Relaxed surfaces of Fe3Pd (Fm-3m)

Miller indices refer to the conventional cell with roughly a = 5.9 Å. A slab's termination, or an adsorbate's site, needn't be the most stable one. Unless it was free, the lattice is the bulk crystal's, which may come from another functional.

A (110) slab (15 Fe and 5 Pd atoms, net moment 46.4 μB), relaxed in r2SCAN:
20
Lattice="4.1779 0 0 0 5.9085 0 0 0 22.6359" pbc="T T F"
Fe 2.089 1.437 7.122
Fe 2.089 4.472 7.122
Pd 0 2.954 7.153
Fe 0 0 7.275
Fe 0 1.492 9.219
Fe 2.089 2.954 9.201
Fe 0 4.417 9.219
Pd 2.089 0 9.252
Fe 0 0 11.318
Fe 2.089 1.483 11.318
Pd 0 2.954 11.318
Fe 2.089 4.425 11.318
Pd 2.089 0 13.384
Fe 0 1.492 13.417
Fe 2.089 2.954 13.435
Fe 0 4.417 13.417
Fe 0 0 15.361
Fe 2.089 1.437 15.513
Pd 0 2.954 15.483
Fe 2.089 4.472 15.513

A (111) slab (9 Fe and 3 Pd atoms, net moment 28.2 μB), relaxed in r2SCAN with the first 4 atoms held:
12
Lattice="4.1779 0 0 -2.089 3.6182 0 0 0 23.661" pbc="T T F"
Fe 0 2.412 10.551
Fe 2.089 1.206 11.404
Pd 0 0 12.257
Fe 0 2.412 13.11
Fe 0 0 7.396
Fe 0 2.412 8.144
Pd 2.089 1.206 8.714
Fe 0 0 9.723
Fe 2.089 1.206 13.978
Fe 0 0 14.897
Pd 0 2.412 15.652
Fe 2.089 1.206 16.348

A (331) slab (48 Fe and 16 Pd atoms, net moment 149.5 μB), relaxed in r2SCAN:
64
Lattice="4.1779 0 0 0 18.2112 0 0 0 25.124" pbc="T T F"
Fe 0 18.028 7.33
Fe 0 7.565 7.616
Fe 2.089 16.542 7.574
Pd 2.089 6.142 7.865
Pd 0 15.199 7.895
Fe 0 4.696 8.15
Fe 2.089 13.762 8.154
Fe 2.089 3.356 8.599
Fe 0 12.455 8.691
Fe 2.089 11.06 8.802
Pd 2.089 0.525 8.9
Fe 0 1.98 8.876
Pd 0 9.63 9.114
Fe 2.089 8.192 9.362
Fe 0 17.222 9.517
Fe 0 6.726 9.822
Fe 2.089 15.773 9.866
Fe 2.089 5.285 10.191
Fe 0 14.378 10.26
Pd 0 3.867 10.561
Pd 2.089 12.942 10.575
Fe 2.089 2.369 10.836
Fe 0 11.486 10.916
Fe 0 0.961 11.167
Fe 2.089 10.063 11.172
Fe 2.089 17.76 11.431
Fe 0 8.665 11.495
Pd 2.089 7.234 11.834
Pd 0 16.333 11.926
Fe 0 5.789 12.229
Fe 2.089 14.875 12.249
Fe 2.089 4.319 12.535
Fe 0 13.413 12.589
Fe 0 2.857 12.875
Fe 2.089 11.943 12.895
Pd 2.089 1.399 13.198
Pd 0 10.498 13.29
Fe 2.089 9.067 13.629
Fe 0 18.183 13.693
Fe 0 7.669 13.952
Fe 2.089 16.771 13.957
Fe 2.089 6.246 14.208
Fe 0 15.363 14.288
Pd 0 4.79 14.549
Pd 2.089 13.865 14.563
Fe 2.089 3.354 14.864
Fe 0 12.447 14.933
Fe 0 1.959 15.258
Fe 2.089 11.006 15.302
Fe 2.089 0.51 15.607
Fe 0 9.54 15.762
Pd 2.089 8.102 16.01
Fe 2.089 15.752 16.248
Pd 0 17.207 16.224
Fe 0 6.672 16.322
Fe 2.089 5.277 16.433
Fe 0 14.376 16.525
Fe 0 3.97 16.97
Fe 2.089 13.036 16.974
Pd 2.089 2.533 17.229
Pd 0 11.59 17.259
Fe 2.089 10.167 17.508
Fe 0 1.19 17.55
Fe 2.089 17.916 17.794

A (311) slab (36 Fe and 12 Pd atoms, net moment 112.6 μB), relaxed in r2SCAN:
48
Lattice="4.1779 0 0 0 13.8567 0 0 0 24.9689" pbc="T T F"
Pd 0 1.382 7.235
Fe 0 12.708 7.666
Fe 2.089 6.17 7.761
Fe 0 10.143 8.118
Fe 2.089 3.213 8.197
Fe 2.089 0.586 8.411
Fe 0 7.627 8.477
Pd 2.089 11.83 8.743
Pd 0 5.076 8.822
Fe 2.089 9.262 9.208
Fe 0 2.566 9.419
Fe 0 13.842 9.769
Fe 2.089 6.919 9.931
Fe 2.089 4.416 10.249
Fe 0 11.316 10.211
Pd 2.089 1.837 10.714
Pd 0 8.792 10.723
Fe 2.089 13.155 11.053
Fe 0 6.251 11.167
Fe 2.089 10.689 11.543
Fe 0 3.779 11.612
Fe 0 1.266 12.051
Fe 2.089 8.19 12.072
Pd 0 12.608 12.437
Pd 2.089 5.658 12.531
Fe 2.089 3.143 12.918
Fe 0 10.076 12.897
Fe 2.089 0.63 13.357
Fe 0 7.577 13.426
Fe 2.089 12.015 13.802
Fe 0 5.111 13.916
Pd 2.089 9.473 14.245
Pd 0 2.572 14.255
Fe 0 13.85 14.72
Fe 2.089 6.949 14.757
Fe 0 11.347 15.038
Fe 2.089 4.424 15.199
Fe 2.089 1.843 15.55
Fe 0 9.004 15.761
Pd 2.089 13.189 16.147
Pd 0 6.436 16.226
Fe 2.089 10.638 16.492
Fe 0 3.823 16.558
Fe 0 1.196 16.772
Fe 2.089 8.122 16.851
Fe 0 12.095 17.208
Fe 2.089 5.558 17.302
Pd 2.089 3.027 17.734

A (210) slab (48 Fe and 16 Pd atoms, net moment 150.5 μB), relaxed in r2SCAN:
64
Lattice="5.9085 0 0 0 13.2118 0 0 0 24.8495" pbc="T T F"
Fe 1.703 2.189 7.308
Fe 4.206 2.189 7.308
Pd 2.954 13.209 7.798
Fe 0 0.067 7.877
Pd 0 6.704 7.988
Fe 2.954 6.755 8.051
Fe 1.565 4.721 8.417
Fe 4.344 4.721 8.417
Fe 1.411 11.255 8.373
Fe 4.498 11.255 8.373
Pd 2.954 9.298 8.902
Pd 0 2.776 9.062
Fe 0 9.25 9.091
Fe 2.954 2.795 9.192
Fe 1.437 0.692 9.696
Fe 4.471 0.692 9.696
Fe 1.539 7.326 9.901
Fe 4.37 7.326 9.901
Fe 2.954 11.881 10.335
Pd 0 11.869 10.434
Fe 0 5.309 10.491
Pd 2.954 5.288 10.555
Fe 1.522 9.871 10.985
Fe 4.387 9.871 10.985
Fe 1.414 3.352 11.156
Fe 4.494 3.352 11.156
Pd 2.954 1.36 11.628
Fe 0 1.334 11.711
Fe 2.954 7.922 11.848
Pd 0 7.964 11.845
Fe 1.52 12.555 12.357
Fe 4.388 12.555 12.357
Fe 1.434 5.941 12.492
Fe 4.474 5.941 12.492
Pd 2.954 10.533 13.004
Fe 0 10.574 13.002
Fe 2.954 3.951 13.139
Pd 0 3.924 13.221
Fe 1.54 1.933 13.694
Fe 4.368 1.933 13.694
Fe 1.433 8.626 13.864
Fe 4.476 8.626 13.864
Pd 0 13.208 14.295
Pd 2.954 6.628 14.415
Fe 2.954 13.188 14.358
Fe 0 6.616 14.514
Fe 1.416 11.171 14.948
Fe 4.493 11.171 14.948
Fe 1.517 4.592 15.153
Fe 4.392 4.592 15.153
Fe 0 2.49 15.658
Pd 2.954 2.509 15.788
Fe 2.954 9.247 15.758
Pd 0 9.198 15.947
Fe 1.39 0.564 16.433
Fe 4.519 0.564 16.433
Fe 1.543 7.242 16.476
Fe 4.365 7.242 16.476
Fe 0 11.741 16.798
Pd 2.954 11.792 16.862
Fe 2.954 5.217 16.973
Pd 0 5.288 17.052
Fe 1.252 3.096 17.541
Fe 4.657 3.096 17.541

A (211) slab (27 Fe and 9 Pd atoms, net moment 84.2 μB), relaxed in r2SCAN:
36
Lattice="4.1779 0 0 0 10.2338 0 0 0 23.9285" pbc="T T F"
Fe 2.089 1.02 7.21
Fe 2.089 6.109 7.247
Pd 2.089 8.692 7.236
Fe 2.089 3.503 7.31
Pd 0 5.082 8.183
Fe 0 2.499 8.289
Fe 0 7.648 8.26
Fe 0 0.018 8.369
Fe 2.089 4.286 9.547
Fe 2.089 6.822 9.53
Pd 2.089 1.718 9.594
Fe 2.089 9.401 9.577
Fe 0 5.914 10.694
Pd 0 8.485 10.741
Fe 0 0.847 10.775
Fe 0 3.408 10.757
Fe 2.089 0 11.964
Fe 2.089 2.572 11.971
Pd 2.089 5.117 11.964
Fe 2.089 7.662 11.958
Pd 0 1.748 13.187
Fe 0 4.32 13.235
Fe 0 6.826 13.172
Fe 0 9.386 13.153
Pd 2.089 8.516 14.335
Fe 2.089 0.833 14.352
Fe 2.089 3.411 14.399
Fe 2.089 5.948 14.382
Fe 0 7.735 15.64
Fe 0 10.216 15.56
Fe 0 2.586 15.669
Pd 0 5.152 15.745
Fe 2.089 6.731 16.619
Pd 2.089 1.542 16.693
Fe 2.089 4.125 16.682
Fe 2.089 9.214 16.718
